Relaxed structures from a DFT study of an O vacancy near the interface of amorphous HfO2 on amorphous InGa3Zn2O8

They can include metastable forms and reference structures, such as a clean host or a free molecule. Learned potentials proposed many of the starting structures, and made any amorphous part.

A periodic cell (Ga60Hf80In20O319Zn40, charge +1, net moment 1 μB), relaxed in HSE06:
519
Lattice="11 11 0 -11 11 0 0 0 25.96" pbc="T T T"
O -4.758 8.424 0.003
O 6.262 8.393 0.002
Ga 0.836 15.887 0.129
Ga 0.842 4.842 0.156
O 0.619 1.343 0.401
O 0.62 12.35 0.391
Ga 1.78 9.345 0.552
Ga -9.211 9.39 0.559
O 4.492 5.752 0.734
O -6.692 11.001 0.669
O 4.261 10.986 0.664
O 4.477 16.773 0.697
O 0.485 8.061 0.841
O 0.482 19.108 0.811
O -0.753 5.828 0.929
O -7.576 8.481 0.898
O 3.421 8.458 0.922
O -0.772 16.874 0.92
Zn -6.239 12.901 1.002
Zn 4.72 12.894 0.974
In -1.266 2.447 1.108
In -1.257 13.449 1.118
O -3.294 9.967 1.293
O 7.678 10.001 1.278
O 1.779 16.538 1.613
O 1.804 5.497 1.653
O -3.847 5.841 1.688
Zn -3.71 11.849 1.712
Zn 7.26 11.876 1.678
O -3.834 16.861 1.678
Zn -3.955 7.965 1.768
Zn 7.05 7.995 1.779
In -1.242 9.802 1.836
In 9.76 9.834 1.815
O 0.998 10.353 1.932
O -9.975 10.38 1.961
Zn 5.676 15.567 2.018
Ga -6.501 9.778 2.094
Ga 4.461 9.778 2.11
Ga -9.613 12.288 2.148
Ga 1.374 12.27 2.142
O 6.177 13.604 2.138
Zn -5.324 15.6 2.051
O -7.864 13.026 2.191
O 3.111 13.031 2.18
O -4.79 13.646 2.155
Ga 0.473 17.791 2.237
Ga 0.485 6.75 2.253
O -2.023 7.763 2.349
O -2.007 18.833 2.313
O 0.562 3.016 2.401
O 0.531 13.996 2.42
In 3.439 17.797 2.393
Ga -2.147 5.599 2.531
In 3.448 6.763 2.459
O -1.68 11.866 2.498
O 9.341 11.856 2.472
Ga -2.134 16.643 2.501
O -2.149 3.712 2.563
O -2.061 14.749 2.616
Zn 2.509 14.857 2.612
Zn 2.592 3.845 2.683
O -5.776 8.083 2.842
O 5.199 8.072 2.884
O 5.741 11.044 2.987
O -5.228 11.056 2.991
O 1.683 18.857 3.118
O 1.695 7.819 3.159
O 4.17 15.897 3.259
O 4.205 4.901 3.365
O -0.446 5.785 3.539
O -7.67 10.163 3.474
O 3.285 10.192 3.465
O -0.464 16.838 3.531
Zn -3.489 13.929 3.615
Zn 7.475 13.879 3.639
Ga -9.506 9.648 3.739
Ga 1.463 9.629 3.708
Zn -6.969 12.004 3.707
Zn 4.056 12.045 3.689
Ga 0.129 4.065 3.882
Ga 0.044 15.077 3.878
O -0.73 9.611 3.978
O -0.707 20.652 3.98
O -9.835 11.748 4.112
O 1.107 11.727 4.064
O -2.883 17.11 4.239
O -2.856 6.013 4.312
In -1.992 7.927 4.485
Ga -4.285 10.605 4.477
Ga 6.732 10.651 4.459
In -0.954 11.794 4.524
In 10.07 11.793 4.508
O 1.791 15.381 4.453
In -1.943 18.969 4.461
O 1.863 4.27 4.557
Ga -5.588 7.82 4.714
Ga 5.487 7.836 4.728
O -3.944 8.839 4.696
O 7.099 8.892 4.668
O 3.512 17.953 4.753
O 3.484 6.876 4.9
O 7.993 11.995 4.919
O -0.78 2.958 5.029
O -3 11.908 4.973
Ga 3.399 16.087 4.977
Ga 3.431 5.03 5.149
O 6.493 14.551 5.123
O -0.74 14.036 5.179
O -4.318 14.597 5.165
O 3.667 12.896 5.31
O -7.297 12.966 5.283
Ga -3.822 5.154 5.57
O 1.594 9.301 5.579
Ga -3.685 16.23 5.589
O 1.605 20.244 5.595
O -5.162 6.373 5.75
O 5.947 6.427 5.789
O -5.157 11.17 5.997
O 5.857 11.234 5.967
In 1.913 12.061 5.976
In -9.079 12.255 6.029
Ga 2.748 8.02 6.111
Ga 2.773 18.974 6.095
Zn -5.9 13.914 6.151
O 4.561 8.68 6.325
Zn 4.882 14.005 6.283
O -6.434 8.619 6.38
O -1.255 18.886 6.417
O -1.329 7.874 6.451
O -0.248 11.264 6.548
O -0.223 0.316 6.585
Zn -0.032 9.274 6.652
Ga 7.368 12.189 6.718
O 3.641 15.569 6.709
Zn 0.009 20.315 6.688
Ga -0.561 3.413 6.784
O 4.06 4.51 6.814
Ga -3.581 12.024 6.775
Ga -0.44 14.278 6.976
Ga -6.289 10.31 7.127
Ga 4.727 10.369 7.08
O -2.744 16.225 7.233
O 1.039 2.651 7.298
O -3.121 5.174 7.314
O -0.498 5.157 7.268
O 1.186 13.454 7.31
O 3.005 10.906 7.394
O -7.999 10.962 7.382
Zn -5.423 7.086 7.479
Zn 5.517 7.223 7.453
O -1.933 2.366 7.556
Ga -1.92 6.595 7.63
O -4.666 13.284 7.559
O -1.876 13.26 7.617
O 6.265 13.398 7.579
O 2.184 18.13 7.609
O 2.061 7.425 7.715
Zn 1.983 16.121 7.668
Ga -2.134 17.939 7.7
O -2.723 10.711 7.815
O 8.219 10.847 7.776
O 7.281 7.857 8.046
O 0.072 15.692 8.102
Zn 0.899 5.904 8.249
Ga -1.095 11.552 8.218
Ga 9.838 11.691 8.167
O -3.635 7.599 8.283
O 0.377 9.766 8.649
O -5.263 10.332 8.634
O 5.696 10.462 8.618
In -3.283 14.587 8.616
In -3.302 3.597 8.709
Ga 4.192 4.611 8.736
O 0.415 20.667 8.654
Ga 7.358 9.525 8.837
O 4.532 6.571 8.946
Ga -3.577 9.38 8.873
Ga 2.189 10.213 8.893
Ga -8.83 10.271 8.889
Zn 1.733 2.62 9.016
Zn 1.893 13.472 9.022
O -6.377 6.527 9.059
O -7.272 13.837 9.131
O -0.806 6.882 9.204
Zn 5.49 12.478 9.207
Zn -5.546 12.554 9.18
O 3.887 13.819 9.202
O -1.108 17.964 9.257
Ga 2.788 18.273 9.409
Ga 2.844 7.319 9.478
O -7.583 9.075 9.543
O -4.995 15.52 9.468
O 2.313 5.429 9.588
O 3.467 9.097 9.61
Ga 4.295 15.583 9.641
O 2.506 16.366 9.728
Ga -0.634 16.263 9.781
O -9.082 11.726 9.94
Ga -0.287 8.66 10.019
O 2.015 11.634 9.992
O -1.068 11.966 10.039
O 9.885 11.958 10.007
O 6.18 15.597 9.96
Ga -0.332 19.595 10.01
O -2.042 9.318 10.128
O 8.888 9.307 10.112
O -3.82 13.037 10.074
O 7.185 13.038 10.072
In 6.362 6.518 10.255
In -4.588 6.712 10.271
O -2.001 15.094 10.277
O -2.065 4.143 10.44
O 6.409 8.838 10.448
O -4.539 8.864 10.531
O 1.326 7.816 10.616
Ga -6.163 9.857 10.616
O 1.277 18.72 10.561
Ga -1.404 5.855 10.688
Ga 4.824 9.852 10.709
O -6.212 11.68 10.735
O 1.114 3.104 10.765
O 1.403 13.979 10.818
O 4.881 11.668 10.864
Ga -2.675 11.95 11.001
Ga 8.323 12.001 11.029
Zn -10.543 11.407 11.107
Zn 0.507 11.422 11.133
O -2.763 6.882 11.238
In -7.731 12.956 11.181
In 3.328 12.903 11.267
Ga 1.833 4.768 11.394
Zn -3.788 14.468 11.489
Ga 1.953 15.691 11.527
O 0.09 16.146 11.489
Ga 7.875 9.028 11.647
Zn 7.24 14.558 11.554
O 3.809 15.068 11.573
O 3.517 3.977 11.679
O 0.004 5.318 11.716
Ga -2.991 8.847 11.713
O 5.026 6.62 11.848
O 0.076 20.559 11.832
O 0.096 9.591 11.877
O -5.821 6.698 11.958
In -0.745 14.142 12.006
In -0.706 3.154 12.069
O -3.26 10.718 12.223
O 7.668 10.758 12.242
O -6.502 9.369 12.344
O 4.588 9.326 12.428
Ga 1.147 18.998 12.442
Ga 4.687 5.009 12.542
Ga 1.147 8.024 12.511
O -2.633 13.148 12.465
O 8.357 13.149 12.505
Ga 4.878 16.097 12.645
O -0.02 1.272 12.791
O 2.131 6.31 12.846
O 0.015 12.322 12.798
O 2.151 17.293 12.809
O -8.207 11.926 12.906
O -4.762 15.122 12.936
O 7.684 7.85 12.973
O 2.858 11.906 13.006
O 6.34 15.126 13.108
Zn 5.734 7.945 13.156
Zn -5.276 8.153 13.21
O 1.276 3.696 13.343
O 1.449 14.737 13.303
O -0.381 18.33 13.332
O -0.381 7.395 13.437
O -3.369 8.299 13.395
Zn -0.575 10.432 13.481
Zn -0.576 21.416 13.462
Zn -7.564 10.21 13.595
Zn 3.52 10.169 13.675
O -1.276 4.206 13.847
O -1.183 15.158 13.801
Hf 0.31 16.504 13.84
Hf 0.282 5.512 13.897
O 2.102 19.596 14.022
Hf 1.559 1.908 14.107
O 2.128 8.607 14.069
Hf -3.565 11.796 14.094
Hf 7.413 11.877 14.13
Hf 1.572 12.931 14.109
O 4.321 5.214 14.389
O 4.307 16.219 14.427
Zn -2.061 18.4 14.436
Zn -2.047 7.482 14.539
Hf 3.204 6.912 14.718
O -2.034 10.696 14.731
O 8.939 10.718 14.693
O -5.255 13.017 14.701
Hf 3.202 17.939 14.703
O 5.718 13.04 14.771
O 4.98 7.908 14.934
O -6.06 7.94 14.974
O -10.432 10.819 15.045
Hf -5.203 15.009 15.026
O 0.587 10.84 15.068
Hf 5.764 15.022 15.131
O -4.839 10.609 15.263
O 6.149 10.622 15.261
O -2.516 13.14 15.321
O 1.689 5.67 15.39
O 8.465 13.155 15.37
O 1.679 16.682 15.351
O -7.672 10.554 15.503
O -7.975 13.398 15.488
O 3.015 13.398 15.528
O -0.893 5.949 15.644
O 3.346 10.525 15.563
O -3.617 16.059 15.551
O -0.889 16.938 15.573
O -3.656 5.074 15.685
O 0.377 13.252 15.727
O 0.388 2.216 15.75
Hf -1.837 4.106 15.85
Hf -1.813 15.079 15.803
O 7.997 7.995 16.009
Hf -9.405 9.462 16.146
Hf -1.039 11.862 16.109
Hf 9.954 11.856 16.105
Hf -6.383 11.97 16.102
Hf 4.59 11.971 16.145
O -3.006 7.906 16.163
Hf 1.588 9.454 16.167
Hf -4.807 8.848 16.437
Hf 6.174 8.863 16.419
O 2.744 7.686 16.599
O 2.727 18.679 16.587
O 0.022 8.111 16.724
O 0.024 19.104 16.675
O -5.542 14.948 17.012
Hf 1.842 2.991 17.141
O -0.027 4.114 17.084
Hf 0.699 6.199 17.105
O 5.41 14.961 17.102
O -0.027 15.132 17.069
Hf 0.703 17.204 17.067
Hf 1.825 13.986 17.162
O 5.516 7.177 17.531
O -0.881 10.39 17.498
O 10.13 10.375 17.468
O -5.483 7.171 17.566
O -5.038 12.198 17.6
O 5.941 12.198 17.625
O -2.542 15.269 17.692
Hf -1.85 19.49 17.682
O -2.533 4.253 17.766
Hf -1.847 8.493 17.758
Hf -4.151 16.591 17.798
O -1.457 1.81 17.89
Hf -4.129 5.596 17.863
O -6.047 9.697 17.903
O -3.499 9.682 17.912
O 4.955 9.699 17.93
O 7.497 9.67 17.886
O -8.837 10.099 17.879
O 2.162 10.091 17.902
O -1.471 12.848 17.872
O -7.476 12.881 17.869
O 3.491 12.872 17.906
O 2.194 4.824 18.017
O 2.189 15.827 18.001
Hf -7.289 8.061 18.432
Hf 3.697 8.068 18.444
O 1.086 1.781 18.539
O 1.036 12.758 18.541
O -2.736 17.849 18.606
O -2.74 6.836 18.701
Hf -5.71 13.827 18.793
Hf 5.268 13.817 18.839
Hf -0.916 3.621 18.931
O -0.229 5.749 18.933
Hf -0.944 14.661 18.904
O -0.233 16.774 18.902
O 1.671 7.5 18.988
O 1.679 18.508 18.967
Hf -4.577 10.935 19.211
Hf 6.395 10.915 19.209
Hf -0.913 11.436 19.244
Hf 10.064 11.376 19.25
Hf -8.31 11.504 19.297
Hf 2.666 11.492 19.331
O -4.907 15.747 19.416
O 6.136 15.707 19.498
O -0.856 19.459 19.501
O -0.851 8.419 19.557
O 3.849 6.435 19.66
O 3.847 17.421 19.657
O -4.077 13.09 19.795
O 6.905 13.07 19.814
Hf 1.788 5.609 19.928
Hf 1.783 16.621 19.91
O -6.358 11.93 19.967
O 4.614 11.928 19.997
O -7.721 9.406 20.071
O 3.259 9.408 20.094
O -2.619 10.809 20.11
O 8.341 10.791 20.095
O -10.208 10.784 20.158
O 0.776 10.777 20.171
O -2.15 15.546 20.248
O 0.757 3.878 20.333
O -2.098 4.501 20.322
O 0.732 14.9 20.311
O -1.08 2.034 20.438
O -1.132 13.095 20.449
O -6.796 14.436 20.426
Hf -1.539 17.525 20.416
Hf -1.529 6.496 20.467
Hf 0.969 8.765 20.517
O 4.177 14.445 20.451
Hf 0.98 19.772 20.479
O 6.12 9.749 20.925
O -4.849 9.755 20.912
O -8.608 12.578 21.12
O 2.342 12.61 21.132
Hf 4.735 5.32 21.18
Hf 4.719 16.332 21.209
O 0.403 17.814 21.245
O 0.416 6.782 21.278
O -2.929 7.696 21.331
Hf -3.398 14.272 21.275
Hf 7.535 14.306 21.267
O -2.959 18.693 21.289
Hf 0.59 2.25 21.519
Hf 0.546 13.304 21.544
O 2.667 5.601 21.748
O 2.642 16.615 21.74
Hf -2.886 9.641 21.801
Hf 8.075 9.634 21.789
Hf 4.36 9.05 21.875
Hf -6.618 9.07 21.857
O -0.717 9.474 21.939
O -0.765 20.49 21.9
O -4.39 4.939 22.021
O -5.726 7.202 22
O 5.28 7.185 22.001
Hf -6.775 13.011 21.995
Hf 4.183 13.013 22.015
O -4.371 15.914 21.973
O 2.279 8.438 22.149
O 2.274 19.463 22.125
O -1.879 5.747 22.529
O -6.736 10.981 22.528
O 4.212 10.967 22.533
O -4.765 13.161 22.505
O 6.187 13.174 22.513
O -1.872 16.735 22.453
O -2.336 2.805 22.884
O -2.297 13.824 22.915
O -6.763 14.969 22.894
O 4.204 14.982 22.906
Hf -3.78 17.691 22.922
Hf -3.779 6.714 22.959
O 0.486 3.433 23.119
Hf 1.623 6.768 23.078
O 0.469 14.488 23.132
Hf 1.618 17.802 23.057
O 0.43 0.919 23.228
O 0.419 11.949 23.241
O -3.878 8.76 23.442
O 7.15 8.723 23.456
O -2.319 10.746 23.495
O 8.635 10.76 23.473
Hf -0.324 10.15 23.749
Hf -0.384 21.16 23.708
Hf -1.321 4.314 23.806
Hf -1.353 15.392 23.842
O 0.337 8.202 23.978
O -6.758 8.944 24
O 4.253 8.926 24.022
O -7.827 12.719 24.013
O 3.146 12.713 24.033
O 0.315 19.237 23.954
O 3.083 6.355 24.417
Hf -3.899 13.229 24.413
Hf 7.077 13.245 24.402
O 3.073 17.38 24.392
O 0.283 5.779 24.491
O -5.235 5.994 24.457
O 5.763 5.976 24.453
O 0.282 16.821 24.483
Hf -7.058 10.878 24.565
Hf 3.903 10.863 24.565
Hf 1.273 2.149 24.678
O -4.899 11.331 24.707
O 6.058 11.339 24.701
Hf 1.249 13.194 24.677
O -2.556 17.65 24.704
Hf 4.123 4.482 24.771
O -2.61 6.774 24.769
Hf 4.116 15.514 24.783
O -2.984 4 24.97
O -9.053 10.349 24.985
O 1.901 10.292 24.962
O -2.997 14.985 24.996
Hf -3.503 9.935 25.126
Hf 7.463 9.954 25.122
Hf -6.392 7.482 25.336
Hf -0.824 7.353 25.386
Hf 4.61 7.457 25.361
O -5.589 14.021 25.412
O 5.401 14.042 25.415
Hf -0.836 18.39 25.375
O -0.346 3.48 25.512
O 2.311 3.815 25.459
O -1.386 9.43 25.507
O -0.353 14.518 25.529
O 2.307 14.84 25.464
O -1.431 20.435 25.48
Zn -3.781 5.536 25.775
Zn -3.802 16.532 25.774
O -2.787 12.376 25.921
O 8.199 12.373 25.885
